Relaxed structures from a DFT study of Ti on Te's site in free-standing monolayer 2H-MoTe2

They can include metastable forms and reference structures, such as a clean host or a free molecule. Learned potentials proposed many of the starting structures, and made any amorphous part.

A slab (Mo36Te71Ti, charge -2, net moment 2 μB), relaxed in HSE06:
108
Lattice="21.0747 0 0 -10.5374 18.2512 0 0 0 20" pbc="T T F"
Te 3.671 1.955 8.091
Te 17.403 1.954 8.087
Te -1.771 5.159 8.154
Te 1.774 5.159 8.156
Te -8.777 17.258 8.234
Te 8.777 17.257 8.233
Te 7.102 1.996 8.258
Te 10.536 2.012 8.339
Te 13.971 1.996 8.255
Te 8.786 5.073 8.308
Te 12.287 5.073 8.306
Te 7.028 8.123 8.318
Te 14.047 8.123 8.315
Te -3.523 8.151 8.288
Te 0.001 8.152 8.334
Te 3.525 8.15 8.291
Te -1.758 11.171 8.315
Te 1.758 11.17 8.316
Te 8.785 11.171 8.328
Te 12.29 11.171 8.327
Te -7.024 14.203 8.304
Te -3.504 14.186 8.313
Te 0 14.186 8.345
Te 3.503 14.186 8.312
Te 7.024 14.202 8.304
Te -5.242 17.218 8.333
Te -1.736 17.208 8.297
Te 1.734 17.208 8.295
Te 5.241 17.216 8.33
Te 0 2.155 8.427
Te 5.256 5.051 8.355
Te 15.819 5.051 8.351
Te 10.537 8.123 8.357
Te -5.275 11.166 8.359
Te 5.275 11.165 8.361
Te 10.538 14.234 8.356
Mo 2.1 3.132 9.88
Mo 18.972 3.131 9.877
Mo 3.49 0.053 10.03
Mo 17.584 0.053 10.027
Mo 5.326 2.91 10.039
Mo 15.748 2.91 10.035
Mo 0.002 6.048 10.03
Mo 10.537 18.235 10.02
Mo 7.091 0.006 10.084
Mo 13.983 0.006 10.081
Mo 8.77 3.045 10.098
Mo 12.305 3.045 10.096
Mo -3.434 6.137 10.057
Mo 3.435 6.137 10.06
Mo 7.055 6.1 10.095
Mo 10.538 6.06 10.11
Mo 14.02 6.099 10.092
Mo 5.269 9.106 10.116
Mo 8.76 9.149 10.121
Mo 12.315 9.149 10.119
Mo 15.806 9.106 10.113
Mo -1.789 9.158 10.1
Mo 1.79 9.158 10.101
Mo -3.488 12.185 10.119
Mo 0 12.15 10.118
Mo 3.488 12.185 10.12
Mo 7.05 12.201 10.12
Mo 10.537 12.169 10.117
Mo 14.024 12.201 10.119
Mo -5.262 15.17 10.101
Mo -1.77 15.212 10.112
Mo 1.769 15.212 10.111
Mo 5.261 15.17 10.099
Mo -8.734 15.275 10.085
Mo 8.734 15.275 10.084
Mo 0 18.204 10.104
Ti -0.002 2.532 11.219
Te 17.554 2.019 11.848
Te -1.7 4.971 11.835
Te 1.7 4.973 11.838
Te 5.232 5.021 11.777
Te 15.844 5.021 11.773
Te 0 8.081 11.825
Te 10.537 14.268 11.841
Te -5.283 17.262 11.811
Te 5.282 17.262 11.808
Te 3.519 2.019 11.851
Te 7.042 2.007 11.894
Te 10.538 2.018 11.864
Te 14.033 2.007 11.891
Te 8.773 5.064 11.897
Te 12.303 5.064 11.895
Te -3.502 8.096 11.901
Te 3.502 8.097 11.903
Te 7.02 8.101 11.906
Te 10.538 8.113 11.879
Te 14.056 8.1 11.904
Te -1.756 11.15 11.912
Te -5.273 11.16 11.878
Te 1.755 11.15 11.913
Te 5.273 11.161 11.88
Te 8.786 11.175 11.913
Te 12.29 11.174 11.913
Te -7.037 14.236 11.904
Te -3.515 14.201 11.911
Te 0 14.193 11.885
Te 3.515 14.202 11.91
Te 7.036 14.237 11.903
Te -1.753 17.228 11.905
Te 1.754 17.228 11.904
Te -8.808 17.359 11.859
Te 8.806 17.359 11.857

A slab (Mo36Te71Ti, charge -2), relaxed in HSE06:
108
Lattice="21.0747 0 0 -10.5374 18.2512 0 0 0 20" pbc="T T F"
Te 3.732 1.937 8.078
Te 17.401 1.985 8.119
Te -1.823 5.193 8.172
Te 7.117 1.994 8.278
Te 10.547 2.005 8.307
Te 13.971 1.999 8.253
Te 1.734 5.046 8.302
Te 5.272 5.05 8.319
Te 8.782 5.078 8.311
Te 12.272 5.083 8.31
Te 15.777 5.07 8.328
Te -0.013 8.126 8.316
Te 3.512 8.076 8.334
Te 7.018 8.125 8.339
Te 10.526 8.144 8.346
Te 14.028 8.147 8.321
Te -3.545 8.157 8.324
Te 1.764 11.124 8.348
Te -1.757 11.154 8.326
Te 8.782 11.188 8.344
Te 12.279 11.199 8.347
Te -7.028 14.227 8.318
Te -3.491 14.173 8.321
Te 0.015 14.161 8.333
Te 3.517 14.168 8.322
Te 7.033 14.212 8.33
Te -5.197 17.192 8.296
Te -1.714 17.195 8.292
Te 1.752 17.196 8.298
Te 5.255 17.22 8.322
Te -8.759 17.316 8.296
Te 8.787 17.282 8.251
Te -0.031 2.182 8.428
Te 5.275 11.15 8.358
Te -5.285 11.183 8.352
Te 10.538 14.268 8.363
Mo 2.119 2.894 9.944
Mo 18.97 3.183 9.902
Mo 3.628 0.056 10.038
Mo 17.575 0.053 10.04
Mo 21.032 0.067 10.044
Mo 5.348 2.971 10.046
Mo 15.717 2.958 10.038
Mo 14.005 0.006 10.077
Mo 8.813 3.038 10.09
Mo 12.288 3.034 10.086
Mo 3.496 6.04 10.095
Mo -3.505 6.113 10.076
Mo -0.107 6.098 10.069
Mo 7.034 6.08 10.103
Mo 10.524 6.089 10.105
Mo 14.01 6.114 10.092
Mo -1.766 9.143 10.114
Mo 1.754 9.085 10.122
Mo 5.255 9.109 10.131
Mo 15.776 9.144 10.122
Mo 8.766 9.156 10.128
Mo 12.291 9.16 10.124
Mo -0.002 12.141 10.124
Mo -7.04 12.219 10.128
Mo -3.495 12.168 10.124
Mo 3.509 12.162 10.129
Mo 7.035 12.193 10.134
Mo 10.526 12.208 10.132
Mo -5.241 15.182 10.103
Mo -1.737 15.194 10.108
Mo 1.771 15.188 10.109
Mo 5.26 15.186 10.108
Mo -8.742 15.29 10.102
Mo 8.748 15.301 10.106
Mo -3.439 18.223 10.077
Mo 0.015 18.215 10.093
Ti -0.002 2.599 11.189
Te 17.524 2.044 11.839
Te 1.668 4.901 11.792
Te 5.272 5.007 11.848
Te 15.786 5.033 11.808
Te -5.226 17.236 11.849
Te 5.282 17.269 11.827
Te -8.771 17.414 11.829
Te 3.625 1.978 11.908
Te 7.075 2 11.867
Te 10.55 2.009 11.873
Te 14.02 2.011 11.884
Te -1.787 5.024 11.877
Te 8.781 5.061 11.889
Te 12.284 5.067 11.879
Te 3.498 8.042 11.904
Te -3.53 8.111 11.89
Te -0.023 8.077 11.893
Te 7.018 8.099 11.904
Te 10.53 8.124 11.894
Te 14.034 8.118 11.906
Te -1.757 11.143 11.918
Te 1.758 11.118 11.905
Te 5.272 11.15 11.907
Te -5.281 11.178 11.9
Te 8.782 11.186 11.922
Te 12.284 11.196 11.913
Te -3.495 14.194 11.904
Te 0.013 14.178 11.895
Te 3.519 14.191 11.911
Te 7.036 14.246 11.909
Te -7.03 14.258 11.908
Te 10.541 14.298 11.873
Te -1.727 17.218 11.893
Te 1.765 17.221 11.888
Te 8.801 17.397 11.887

A slab (Mo36Te71Ti, charge +2), relaxed in HSE06:
108
Lattice="21.0747 0 0 -10.5374 18.2512 0 0 0 20" pbc="T T F"
Te -0.004 2.04 8.043
Te -1.775 5.061 8.23
Te 1.767 5.062 8.231
Te -8.717 17.203 8.189
Te 8.71 17.204 8.19
Te 3.482 2.042 8.312
Te 17.584 2.042 8.312
Te -3.531 8.106 8.335
Te -0.004 8.108 8.335
Te 3.523 8.106 8.336
Te -1.765 11.16 8.338
Te 1.757 11.16 8.338
Te -7.033 14.19 8.348
Te -3.513 14.197 8.346
Te 3.505 14.197 8.347
Te 7.025 14.19 8.349
Te 10.533 14.181 8.3
Te -5.243 17.24 8.321
Te 5.236 17.241 8.322
Te 7.009 2.049 8.366
Te 10.533 2.044 8.383
Te 14.057 2.049 8.366
Te 5.268 5.075 8.352
Te 8.777 5.073 8.38
Te 12.289 5.073 8.38
Te 15.799 5.074 8.351
Te 7.03 8.109 8.362
Te 10.533 8.104 8.37
Te 14.036 8.109 8.361
Te -5.276 11.147 8.358
Te 5.268 11.147 8.359
Te 8.779 11.143 8.354
Te 12.288 11.143 8.353
Te -0.004 14.203 8.358
Te -1.757 17.254 8.368
Te 1.749 17.254 8.368
Mo -0.003 0.052 9.861
Mo -1.547 3.041 10.002
Mo 1.539 3.041 10.002
Mo -0.004 5.958 10.04
Mo 6.999 0.018 10.144
Mo 14.068 0.018 10.145
Mo 5.214 3.055 10.132
Mo 15.852 3.055 10.132
Mo -3.46 6.043 10.108
Mo 3.453 6.044 10.109
Mo -1.779 9.118 10.116
Mo 1.771 9.118 10.116
Mo 5.266 9.108 10.146
Mo 15.801 9.107 10.145
Mo -3.517 12.17 10.138
Mo -0.004 12.157 10.133
Mo 3.509 12.17 10.139
Mo 7.032 12.166 10.141
Mo 10.533 12.185 10.132
Mo 14.035 12.166 10.14
Mo -5.277 15.229 10.124
Mo -1.768 15.214 10.146
Mo 1.76 15.214 10.146
Mo 5.269 15.229 10.125
Mo 8.833 15.259 10.082
Mo 12.234 15.258 10.081
Mo -7.061 18.242 10.062
Mo 7.053 18.242 10.063
Mo 10.533 0.013 10.163
Mo 8.761 3.049 10.17
Mo 12.305 3.049 10.17
Mo 7.008 6.09 10.159
Mo 10.533 6.087 10.17
Mo 14.059 6.09 10.158
Mo 8.781 9.125 10.157
Mo 12.286 9.125 10.157
Ti -0.001 1.615 11.738
Te 3.33 2.023 11.846
Te 17.736 2.024 11.846
Te -0.004 8.041 11.844
Te -8.854 17.351 11.839
Te 8.847 17.353 11.84
Te 6.968 2.04 11.938
Te 14.098 2.04 11.938
Te -1.68 4.974 11.884
Te 1.672 4.974 11.885
Te 5.223 5.071 11.924
Te 15.843 5.071 11.924
Te -3.497 8.079 11.914
Te 3.489 8.08 11.916
Te 7.017 8.116 11.95
Te 14.05 8.116 11.949
Te -1.76 11.139 11.92
Te 1.751 11.139 11.92
Te -5.274 11.153 11.926
Te 5.266 11.153 11.927
Te 8.783 11.166 11.936
Te 12.283 11.166 11.935
Te -7.07 14.235 11.886
Te -3.532 14.202 11.927
Te -0.004 14.19 11.925
Te 3.524 14.202 11.928
Te 7.062 14.236 11.887
Te 10.534 14.224 11.905
Te -1.776 17.245 11.936
Te 1.768 17.246 11.936
Te -5.313 17.258 11.903
Te 5.305 17.259 11.904
Te 10.533 2.036 11.955
Te 8.765 5.076 11.957
Te 12.302 5.076 11.956
Te 10.533 8.118 11.956

A slab (Mo36Te71Ti, charge +2, net moment 2 μB), relaxed in HSE06:
108
Lattice="21.0747 0 0 -10.5374 18.2512 0 0 0 20" pbc="T T F"
Te -0.005 2.025 8.039
Te 3.509 2.034 8.263
Te 17.555 2.034 8.262
Te -1.77 5.064 8.263
Te 1.759 5.064 8.263
Te 5.271 5.071 8.349
Te 15.794 5.071 8.349
Te -0.005 8.118 8.335
Te 10.532 14.184 8.35
Te -8.792 17.228 8.263
Te -5.265 17.229 8.335
Te 5.256 17.23 8.336
Te 8.784 17.229 8.263
Te 7.018 2.039 8.353
Te 10.533 2.036 8.375
Te 14.047 2.039 8.353
Te 8.78 5.074 8.371
Te 12.285 5.074 8.371
Te -3.529 8.1 8.353
Te 3.519 8.1 8.353
Te 7.028 8.109 8.371
Te 10.532 8.109 8.381
Te 14.037 8.108 8.371
Te -5.283 11.145 8.375
Te -1.767 11.15 8.354
Te 5.273 11.146 8.376
Te 8.78 11.144 8.371
Te 12.285 11.144 8.371
Te 1.758 11.15 8.354
Te -7.043 14.187 8.353
Te -3.521 14.187 8.354
Te -0.005 14.193 8.364
Te 3.512 14.188 8.354
Te 7.034 14.188 8.353
Te -1.759 17.24 8.354
Te 1.749 17.24 8.354
Mo -0.004 0.167 9.979
Mo -1.615 2.953 9.979
Mo 1.604 2.955 9.979
Mo 3.451 0.029 10.062
Mo 7.009 0.011 10.134
Mo 14.056 0.011 10.134
Mo 17.615 0.03 10.062
Mo 5.21 3.035 10.119
Mo 15.855 3.035 10.119
Mo -0.005 6.016 10.062
Mo 3.477 6.037 10.119
Mo 17.587 6.037 10.119
Mo -1.767 9.107 10.134
Mo 1.757 9.107 10.134
Mo -0.005 12.152 10.145
Mo -5.291 15.209 10.134
Mo -1.772 15.213 10.145
Mo 1.763 15.213 10.145
Mo 5.281 15.209 10.134
Mo 8.8 15.256 10.119
Mo 12.265 15.254 10.119
Mo 8.761 3.049 10.159
Mo 12.304 3.049 10.159
Mo 7.015 6.078 10.158
Mo 10.533 6.081 10.169
Mo 14.05 6.078 10.158
Mo 5.264 9.105 10.159
Mo 8.776 9.123 10.169
Mo 12.289 9.123 10.169
Mo 15.8 9.104 10.158
Mo -3.518 12.164 10.15
Mo 3.508 12.165 10.151
Mo 7.036 12.174 10.159
Mo 10.533 12.17 10.158
Mo 14.029 12.173 10.158
Mo -0.005 18.249 10.151
Ti -0.007 2.026 11.865
Te 3.367 2.017 11.862
Te 6.975 2.03 11.925
Te 10.532 2.028 11.938
Te 14.089 2.03 11.925
Te 17.698 2.017 11.863
Te -1.684 4.949 11.862
Te 1.674 4.95 11.862
Te 5.238 5.052 11.923
Te 15.827 5.052 11.923
Te -3.5 8.068 11.925
Te -0.005 8.052 11.886
Te 3.49 8.068 11.925
Te -5.276 11.149 11.938
Te -1.761 11.135 11.933
Te 1.751 11.135 11.933
Te 5.266 11.15 11.938
Te -7.056 14.228 11.925
Te -3.531 14.201 11.933
Te -0.005 14.193 11.925
Te 3.521 14.201 11.933
Te 7.047 14.229 11.926
Te 10.533 14.222 11.923
Te -1.775 17.242 11.933
Te 1.765 17.242 11.933
Te -5.323 17.263 11.886
Te 5.314 17.263 11.886
Te -8.849 17.36 11.863
Te 8.841 17.361 11.863
Te 8.769 5.066 11.956
Te 12.296 5.066 11.956
Te 7.015 8.103 11.956
Te 10.533 8.109 11.961
Te 14.05 8.103 11.956
Te 8.779 11.158 11.956
Te 12.286 11.158 11.956

A slab (Mo36Te71Ti, charge +1, net moment 1 μB), relaxed in HSE06:
108
Lattice="21.0747 0 0 -10.5374 18.2512 0 0 0 20" pbc="T T F"
Te -0.004 2.026 8.069
Te 3.533 2.014 8.234
Te 1.755 5.114 8.205
Te -8.759 17.219 8.232
Te 8.738 17.209 8.203
Te 7.018 2.039 8.342
Te 14.057 2.038 8.337
Te 17.582 2.043 8.278
Te -1.763 5.04 8.276
Te 5.272 5.069 8.315
Te 8.785 5.07 8.347
Te 15.807 5.066 8.334
Te -3.522 8.095 8.338
Te -0.012 8.13 8.302
Te 3.516 8.114 8.321
Te 7.03 8.109 8.34
Te 5.268 11.15 8.336
Te 8.782 11.145 8.34
Te 12.292 11.144 8.347
Te -1.771 11.155 8.338
Te 1.75 11.161 8.325
Te -7.041 14.189 8.342
Te -3.523 14.191 8.342
Te -0.012 14.198 8.339
Te 3.5 14.192 8.325
Te 7.021 14.185 8.322
Te 10.536 14.187 8.314
Te -5.259 17.228 8.314
Te -1.761 17.243 8.341
Te 1.744 17.244 8.338
Te 5.244 17.232 8.302
Te 10.537 2.035 8.353
Te 12.296 5.07 8.355
Te 10.54 8.106 8.352
Te 14.047 8.104 8.354
Te -5.278 11.144 8.352
Mo -0.029 0.077 9.921
Mo 1.668 3.021 9.924
Mo 17.592 -0.001 10.041
Mo -1.603 2.954 10.012
Mo 0.011 6.052 10.041
Mo 3.486 0.011 10.054
Mo 7.004 0.005 10.12
Mo 10.53 0.004 10.133
Mo 14.056 0.006 10.113
Mo 5.213 3.049 10.096
Mo 8.771 3.048 10.137
Mo 12.305 3.042 10.139
Mo 15.849 3.038 10.108
Mo -3.489 6.043 10.108
Mo 3.486 6.048 10.078
Mo 7.014 6.078 10.126
Mo 10.536 6.082 10.143
Mo 14.061 6.075 10.14
Mo -1.762 9.111 10.114
Mo 1.75 9.12 10.1
Mo 5.266 9.117 10.121
Mo 8.782 9.122 10.135
Mo 12.291 9.122 10.143
Mo 15.808 9.11 10.139
Mo -3.523 12.166 10.133
Mo -0.006 12.163 10.121
Mo 3.508 12.167 10.118
Mo 7.028 12.168 10.121
Mo 10.533 12.174 10.125
Mo 14.037 12.167 10.137
Mo -5.287 15.22 10.12
Mo -1.77 15.214 10.129
Mo 1.753 15.211 10.121
Mo 5.267 15.213 10.1
Mo 8.796 15.244 10.078
Mo 12.256 15.247 10.095
Ti 0.36 1.808 11.773
Te 3.38 2.023 11.848
Te 17.693 2.004 11.841
Te -1.672 4.964 11.844
Te 1.689 4.975 11.824
Te -8.846 17.347 11.847
Te 8.827 17.337 11.824
Te 6.977 2.04 11.898
Te 10.536 2.03 11.922
Te 14.091 2.026 11.907
Te 15.836 5.049 11.913
Te 5.234 5.067 11.892
Te 8.768 5.07 11.926
Te 12.3 5.065 11.93
Te -3.494 8.071 11.907
Te 0.001 8.069 11.867
Te 3.491 8.076 11.882
Te 7.015 8.107 11.917
Te 10.533 8.11 11.931
Te 14.054 8.103 11.93
Te -5.274 11.148 11.922
Te -1.759 11.14 11.909
Te 1.752 11.141 11.902
Te 5.264 11.152 11.906
Te 8.777 11.159 11.917
Te 12.283 11.159 11.926
Te -7.062 14.224 11.897
Te -3.531 14.202 11.915
Te -0.005 14.194 11.908
Te 3.518 14.199 11.902
Te 7.042 14.226 11.882
Te 10.52 14.221 11.892
Te -1.774 17.245 11.915
Te 1.764 17.241 11.909
Te -5.311 17.258 11.887
Te 5.303 17.252 11.868

A slab (Mo36Te71Ti), relaxed in HSE06:
108
Lattice="21.0747 0 0 -10.5374 18.2512 0 0 0 20" pbc="T T F"
Te -0.005 2.025 8.077
Te 3.532 2.007 8.236
Te 17.532 2.004 8.236
Te -1.755 5.098 8.237
Te 1.748 5.097 8.236
Te -8.756 17.225 8.238
Te 8.745 17.224 8.236
Te 7.02 2.031 8.334
Te 10.534 2.031 8.345
Te 14.048 2.03 8.335
Te 5.263 5.066 8.319
Te 8.777 5.068 8.346
Te 12.29 5.068 8.345
Te 15.806 5.064 8.32
Te -3.521 8.105 8.328
Te -0.004 8.138 8.297
Te 3.512 8.106 8.334
Te 7.022 8.108 8.346
Te 10.533 8.109 8.348
Te 14.044 8.107 8.343
Te -5.278 11.148 8.339
Te 5.27 11.15 8.345
Te -1.763 11.156 8.329
Te 1.757 11.158 8.33
Te 8.778 11.151 8.345
Te 12.287 11.151 8.343
Te -7.035 14.192 8.328
Te -3.513 14.188 8.329
Te -0.003 14.194 8.333
Te 3.506 14.187 8.333
Te 7.026 14.193 8.335
Te 10.532 14.199 8.32
Te -5.248 17.221 8.298
Te -1.752 17.236 8.33
Te 1.746 17.236 8.333
Te 5.239 17.22 8.303
Mo 3.51 0 10.044
Mo 17.559 -0.002 10.046
Mo -0.007 0.095 9.95
Mo -1.677 2.988 9.95
Mo 1.665 2.989 9.95
Mo -0.001 6.082 10.044
Mo 10.533 -0.001 10.126
Mo 5.223 3.038 10.089
Mo 8.771 3.04 10.13
Mo 12.297 3.041 10.13
Mo 15.845 3.036 10.091
Mo -3.493 6.05 10.089
Mo 3.487 6.046 10.089
Mo 7.009 6.075 10.127
Mo 10.534 6.082 10.135
Mo 14.057 6.074 10.125
Mo -1.756 9.118 10.105
Mo 1.746 9.121 10.107
Mo 5.262 9.118 10.129
Mo 8.778 9.123 10.135
Mo 12.289 9.123 10.133
Mo 15.805 9.117 10.124
Mo -3.519 12.164 10.12
Mo -0.003 12.164 10.118
Mo 3.51 12.164 10.125
Mo 7.026 12.171 10.13
Mo 10.533 12.178 10.124
Mo 14.042 12.171 10.125
Mo -8.801 15.243 10.089
Mo -5.276 15.213 10.106
Mo -1.761 15.208 10.118
Mo 1.753 15.208 10.121
Mo 5.265 15.212 10.111
Mo 8.796 15.247 10.091
Mo -3.522 18.244 10.108
Mo 3.513 18.247 10.111
Ti -0.007 2.024 11.661
Te 3.382 2.013 11.826
Te 17.686 2.01 11.829
Te -1.684 4.966 11.825
Te 1.678 4.965 11.825
Te -8.835 17.351 11.825
Te 8.828 17.353 11.829
Te 6.978 2.026 11.89
Te 10.534 2.026 11.914
Te 14.089 2.028 11.893
Te 5.233 5.05 11.894
Te 8.768 5.065 11.918
Te 12.3 5.066 11.917
Te 15.835 5.05 11.892
Te -3.498 8.073 11.889
Te -0.005 8.08 11.874
Te 3.488 8.072 11.889
Te 7.014 8.103 11.917
Te 10.534 8.11 11.923
Te 14.054 8.103 11.914
Te -1.76 11.141 11.9
Te 1.75 11.142 11.905
Te -5.273 11.151 11.909
Te 5.265 11.151 11.914
Te 8.781 11.161 11.917
Te 12.288 11.162 11.914
Te -7.051 14.227 11.889
Te -3.525 14.198 11.901
Te -0.005 14.192 11.905
Te 3.515 14.198 11.907
Te 7.045 14.229 11.893
Te 10.535 14.23 11.892
Te -5.299 17.249 11.875
Te -1.769 17.238 11.905
Te 1.76 17.238 11.907
Te 5.291 17.25 11.878

A slab (Mo36Te71Ti), relaxed in HSE06:
108
Lattice="21.0747 0 0 -10.5374 18.2512 0 0 0 20" pbc="T T F"
Te 3.571 2.013 8.127
Te 17.501 2.012 8.125
Te -1.775 5.131 8.125
Te 1.772 5.129 8.127
Te -8.737 17.191 8.124
Te 8.735 17.191 8.124
Te 7.049 2.023 8.248
Te 14.023 2.023 8.248
Te -3.523 8.137 8.247
Te 3.52 8.136 8.248
Te -7.009 14.174 8.247
Te 7.006 14.174 8.248
Te 10.536 2.027 8.319
Te 5.254 5.061 8.325
Te 8.781 5.07 8.273
Te 12.29 5.07 8.272
Te 15.818 5.061 8.325
Te -0.002 8.11 8.319
Te 7.025 8.112 8.272
Te 10.536 8.111 8.32
Te 14.046 8.112 8.272
Te -5.27 11.153 8.318
Te -1.757 11.162 8.265
Te 1.754 11.162 8.265
Te 5.267 11.153 8.319
Te 8.779 11.151 8.272
Te 12.292 11.15 8.272
Te -3.505 14.191 8.265
Te -0.001 14.195 8.313
Te 3.503 14.191 8.265
Te 10.536 14.21 8.325
Te -5.272 17.237 8.319
Te -1.75 17.232 8.265
Te 1.748 17.232 8.265
Te 5.269 17.238 8.32
Te -0.003 2.026 8.407
Mo 1.942 3.149 9.923
Mo 19.126 3.152 9.92
Mo 10.536 18.028 9.919
Mo 3.405 0.06 10.002
Mo 17.668 0.061 10.002
Mo 5.257 2.946 10.035
Mo 15.815 2.946 10.035
Mo -0.001 5.962 10.002
Mo -3.427 6.123 10.034
Mo 3.425 6.122 10.035
Mo -8.704 15.264 10.034
Mo 8.701 15.265 10.035
Mo 7.066 0.028 10.059
Mo 14.006 0.029 10.059
Mo 8.747 3.058 10.074
Mo 12.325 3.058 10.074
Mo 10.536 6.05 10.078
Mo 7.053 6.1 10.068
Mo 14.018 6.1 10.067
Mo -1.804 9.148 10.058
Mo 1.801 9.148 10.059
Mo 5.265 9.088 10.073
Mo 8.751 9.141 10.078
Mo 12.321 9.141 10.078
Mo 15.807 9.089 10.073
Mo -0.001 12.134 10.072
Mo 10.536 12.132 10.067
Mo -3.481 12.186 10.073
Mo 3.479 12.186 10.074
Mo 7.054 12.187 10.073
Mo 14.018 12.187 10.073
Mo -5.274 15.157 10.059
Mo -1.786 15.225 10.072
Mo 1.783 15.225 10.072
Mo 5.271 15.157 10.059
Mo -0.001 18.213 10.074
Ti -0.007 2.021 11.237
Te 3.445 2.023 11.84
Te 10.536 2.027 11.831
Te 17.627 2.024 11.841
Te -1.722 5.016 11.839
Te 1.719 5.015 11.84
Te 5.231 5.048 11.772
Te 15.842 5.048 11.771
Te -0.002 8.059 11.764
Te 10.536 8.111 11.838
Te -5.27 11.153 11.83
Te 5.267 11.153 11.83
Te -0.001 14.195 11.832
Te 10.536 14.237 11.77
Te -8.811 17.294 11.839
Te -5.316 17.263 11.764
Te 5.314 17.264 11.764
Te 8.81 17.295 11.84
Te 7.008 2.023 11.869
Te 14.064 2.024 11.869
Te 8.772 5.068 11.876
Te 12.3 5.068 11.876
Te -3.503 8.101 11.869
Te 3.5 8.1 11.869
Te 7.019 8.105 11.876
Te 14.053 8.105 11.875
Te -1.755 11.147 11.872
Te 1.752 11.147 11.872
Te 8.783 11.16 11.876
Te 12.289 11.16 11.875
Te -7.03 14.209 11.869
Te -3.518 14.2 11.872
Te 3.515 14.2 11.873
Te 7.028 14.209 11.869
Te -1.765 17.238 11.873
Te 1.762 17.238 11.873

A slab (Mo36Te71Ti, charge -1, net moment 1 μB), relaxed in HSE06:
108
Lattice="21.0747 0 0 -10.5374 18.2512 0 0 0 20" pbc="T T F"
Te 3.665 1.97 8.093
Te 17.413 1.973 8.099
Te 7.098 2.004 8.245
Te 13.98 2.004 8.247
Te -1.778 5.154 8.17
Te 1.775 5.153 8.17
Te -8.778 17.256 8.222
Te 8.778 17.257 8.224
Te 10.539 2.013 8.305
Te 5.274 5.06 8.32
Te 8.789 5.081 8.291
Te 12.286 5.08 8.292
Te 15.8 5.06 8.322
Te -3.529 8.132 8.301
Te -0.001 8.14 8.312
Te 3.528 8.131 8.3
Te 7.03 8.132 8.307
Te 10.538 8.135 8.335
Te 14.045 8.131 8.307
Te -5.278 11.166 8.344
Te -1.76 11.155 8.314
Te 1.761 11.154 8.314
Te 5.278 11.166 8.345
Te 8.786 11.178 8.322
Te 12.289 11.178 8.322
Te -7.027 14.204 8.3
Te -3.507 14.181 8.302
Te 0.001 14.178 8.328
Te 3.508 14.181 8.304
Te 7.027 14.205 8.302
Te -5.251 17.219 8.319
Te -1.739 17.208 8.281
Te 1.742 17.209 8.283
Te 5.254 17.22 8.321
Te 0.001 2.144 8.432
Te 10.537 14.24 8.353
Mo 2.084 3.118 9.898
Mo 18.997 3.123 9.902
Mo 3.48 0.054 10.024
Mo 17.597 0.055 10.027
Mo 5.331 2.949 10.027
Mo 15.745 2.951 10.03
Mo -0.004 6.066 10.034
Mo 10.539 18.223 10.016
Mo 7.079 0.011 10.066
Mo 13.998 0.011 10.068
Mo 8.781 3.045 10.075
Mo 12.295 3.045 10.076
Mo -3.469 6.096 10.063
Mo 3.468 6.095 10.061
Mo 7.05 6.1 10.081
Mo 10.537 6.077 10.091
Mo 14.025 6.1 10.082
Mo -1.774 9.131 10.097
Mo 1.774 9.129 10.097
Mo 5.274 9.116 10.108
Mo 15.799 9.117 10.108
Mo 8.767 9.151 10.109
Mo 12.309 9.151 10.109
Mo 0 12.144 10.108
Mo -7.046 12.2 10.114
Mo -3.497 12.177 10.11
Mo 3.497 12.176 10.111
Mo 7.047 12.2 10.115
Mo 10.537 12.177 10.114
Mo -5.263 15.175 10.091
Mo -1.767 15.207 10.096
Mo 1.768 15.206 10.097
Mo 5.263 15.176 10.093
Mo -8.736 15.283 10.084
Mo 8.737 15.284 10.085
Mo 0 18.216 10.082
Ti 0.004 2.449 11.223
Te 3.544 2.025 11.848
Te 17.533 2.027 11.849
Te -1.717 4.994 11.84
Te 1.714 4.99 11.835
Te 5.26 5.026 11.795
Te 15.814 5.027 11.798
Te 0 8.077 11.847
Te 10.538 14.268 11.844
Te -5.283 17.264 11.803
Te 5.284 17.265 11.806
Te 7.05 2.015 11.87
Te 10.537 2.019 11.851
Te 14.025 2.015 11.872
Te 8.78 5.067 11.875
Te 12.294 5.067 11.875
Te -3.511 8.086 11.885
Te 3.51 8.084 11.885
Te 7.026 8.105 11.894
Te 10.537 8.117 11.873
Te 14.049 8.105 11.895
Te -1.757 11.141 11.899
Te 1.757 11.14 11.899
Te -5.275 11.162 11.881
Te 5.275 11.161 11.881
Te 8.786 11.175 11.907
Te 12.29 11.176 11.906
Te -7.033 14.237 11.898
Te -3.512 14.2 11.898
Te 0 14.19 11.874
Te 3.513 14.2 11.899
Te 7.034 14.237 11.899
Te -1.753 17.231 11.881
Te 1.754 17.231 11.882
Te -8.8 17.36 11.863
Te 8.803 17.361 11.864
